Relaxed point defects in Th3LaN5 (R3m)

Each is one defect in a periodic cell, named by the atoms that it adds and removes. Nearby atoms may have rearranged, and its site needn't be the most stable one. Unless it was free, the lattice is the bulk crystal's, which may come from another functional.

One interstitial H atom (HLa7N35Th21, charge +1), relaxed in r2SCAN:
64
Lattice="-9.6382 3.3388 0 -1.9276 10.0163 0 0 -4.4517 -12.2134" pbc="T T T"
N -3.854 0.001 -10.354
N -7.734 -0.012 -10.334
N -9.639 3.336 -10.348
N -5.787 3.334 -10.336
N -1.927 3.367 -10.33
N -7.701 6.68 -10.338
N -3.829 6.658 -10.322
Th -5.787 1.098 -9.176
Th -1.933 1.127 -9.18
Th -9.638 1.181 -9.196
Th -3.912 4.418 -9.195
Th -7.711 4.452 -9.166
Th -9.579 7.758 -9.198
Th -5.762 7.793 -9.178
N -1.926 -1.105 -7.934
N -7.735 2.225 -7.925
N -3.86 2.218 -7.935
N -5.776 5.545 -7.927
N -9.625 5.585 -7.931
N -1.933 5.554 -7.861
N -7.709 8.899 -7.934
H -1.923 5.581 -6.831
La -3.853 0 -6.082
La -1.928 3.244 -6.056
La -9.622 3.304 -6.075
La -5.768 3.37 -6.073
La -7.751 6.677 -6.07
La -3.944 6.719 -6.048
La -9.549 10.07 -6.05
N -3.83 4.467 -4.965
N -9.668 7.806 -4.964
N -1.922 7.757 -4.963
N -5.749 1.133 -4.927
N -1.921 1.08 -4.925
N -7.71 4.447 -4.93
N -5.815 7.801 -4.931
Th -7.701 2.236 -3.067
Th -3.855 2.218 -3.075
Th -9.638 5.549 -3.069
Th -5.792 5.567 -3.076
Th -1.921 5.567 -3.125
Th -7.702 8.898 -3.077
Th -3.849 8.91 -3.065
N -9.631 3.33 -2.474
N -5.77 3.344 -2.478
N -1.924 3.339 -2.498
N -7.717 6.676 -2.48
N -3.855 6.674 -2.498
N -9.628 10.02 -2.497
N -5.779 10.013 -2.471
N -3.852 2.222 -0.601
N -9.644 5.562 -0.6
N -5.791 5.568 -0.605
N -1.926 5.571 -0.614
N -7.712 8.902 -0.606
N -3.859 8.9 -0.595
N -9.631 12.245 -0.597
Th -1.929 3.35 -0.052
Th -3.852 6.669 -0.051
Th -9.639 10.014 -0.051
Th -9.637 3.334 -0.012
Th -5.773 3.341 -0.036
Th -7.715 6.679 -0.037
Th -5.785 10.013 -0.034

One interstitial H atom (HLa7N35Th21, charge -1), loosely relaxed in r2SCAN:
64
Lattice="-9.6382 3.3388 0 -1.9276 10.0163 0 0 -4.4517 -12.2134" pbc="T T T"
N -3.847 -0.247 -10.458
N -1.707 3.436 -10.443
N -5.989 3.464 -10.439
N -7.685 0.025 -10.331
N -9.669 3.35 -10.329
N -7.706 6.682 -10.314
N -3.855 6.652 -10.324
H -3.854 2.222 -9.921
Th -9.641 1.115 -9.169
Th -5.795 1.11 -9.202
Th -1.911 1.114 -9.216
Th -3.868 4.456 -9.204
Th -7.715 4.453 -9.146
Th -9.64 7.796 -9.146
Th -5.775 7.793 -9.143
N -1.907 -1.047 -7.945
N -7.678 2.176 -7.943
N -9.735 5.55 -7.921
N -5.721 5.48 -7.919
N -1.984 5.56 -7.95
N -7.674 9.009 -7.923
N -3.872 2.257 -7.55
La -3.873 0.047 -6.088
La -9.663 3.345 -6.081
La -5.719 3.327 -6.089
La -1.97 3.3 -6.093
La -3.852 6.658 -6.09
La -9.633 10.039 -6.074
La -7.718 6.674 -6.034
N -5.784 7.736 -4.952
N -1.94 7.802 -4.961
N -5.81 1.1 -4.891
N -1.91 1.089 -4.889
N -7.749 4.477 -4.919
N -3.833 4.496 -4.895
N -9.607 7.817 -4.916
Th -7.686 2.249 -3.094
Th -3.845 2.198 -3.078
Th -9.631 5.556 -3.078
Th -5.771 5.585 -3.087
Th -1.936 5.55 -3.091
Th -7.749 8.909 -3.093
Th -3.841 8.906 -3.086
N -9.628 3.333 -2.473
N -1.924 3.328 -2.483
N -5.746 3.362 -2.504
N -7.709 6.679 -2.48
N -3.841 6.687 -2.474
N -9.675 10.043 -2.497
N -5.786 9.972 -2.504
N -3.857 2.171 -0.657
N -1.933 5.549 -0.59
N -9.64 5.564 -0.582
N -5.781 5.579 -0.591
N -7.763 8.925 -0.649
N -3.847 8.909 -0.581
N -9.592 12.276 -0.647
Th -9.603 3.325 -0.031
Th -5.735 3.342 -0.03
Th -1.956 3.316 -0.026
Th -7.712 6.71 -0.032
Th -3.848 6.677 -0.022
Th -5.814 9.973 -0.029
Th -9.663 10.061 -0.034

One interstitial H atom (HLa7N35Th21, atomic moments summing to 0.5 μB), relaxed in r2SCAN:
64
Lattice="-9.6382 3.3388 0 -1.9276 10.0163 0 0 -4.4517 -12.2134" pbc="T T T"
N -3.851 0.007 -10.356
N -5.784 3.341 -10.363
N -7.703 6.677 -10.354
N -7.72 -0.005 -10.332
N -9.644 3.34 -10.341
N -1.934 3.343 -10.329
N -3.841 6.672 -10.329
Th -5.789 1.103 -9.17
Th -1.935 1.13 -9.176
Th -9.635 1.17 -9.198
Th -3.906 4.419 -9.192
Th -7.707 4.455 -9.169
Th -9.579 7.753 -9.199
Th -5.762 7.79 -9.173
N -1.926 -1.115 -7.921
N -7.719 2.232 -7.927
N -3.851 2.208 -7.923
N -5.764 5.538 -7.927
N -9.6 5.591 -7.923
N -1.936 5.564 -7.855
N -7.701 8.892 -7.938
H -1.918 5.569 -6.811
La -3.866 -0.001 -6.098
La -9.644 3.313 -6.088
La -1.945 3.262 -6.066
La -5.782 3.361 -6.102
La -7.754 6.684 -6.098
La -3.94 6.721 -6.067
La -9.574 10.074 -6.065
N -5.758 1.12 -4.882
N -1.93 1.088 -4.918
N -7.702 4.444 -4.926
N -3.858 4.439 -4.932
N -9.629 7.784 -4.938
N -5.803 7.799 -4.904
N -1.907 7.798 -4.929
Th -7.711 2.23 -3.087
Th -3.869 2.224 -3.09
Th -9.632 5.563 -3.082
Th -5.785 5.56 -3.089
Th -1.924 5.563 -3.129
Th -7.703 8.898 -3.091
Th -3.851 8.913 -3.079
N -9.632 3.343 -2.467
N -5.784 3.339 -2.465
N -1.927 3.337 -2.493
N -7.706 6.673 -2.47
N -3.849 6.676 -2.5
N -9.634 10.014 -2.489
N -5.778 10.013 -2.47
N -3.858 2.224 -0.605
N -9.64 5.569 -0.599
N -5.78 5.565 -0.61
N -1.929 5.564 -0.62
N -7.713 8.902 -0.603
N -3.852 8.903 -0.599
N -9.641 12.241 -0.591
Th -1.932 3.344 -0.052
Th -9.642 10.011 -0.053
Th -9.636 3.342 -0.02
Th -5.779 3.339 -0.037
Th -7.703 6.674 -0.038
Th -3.85 6.673 -0.048
Th -5.783 10.014 -0.04
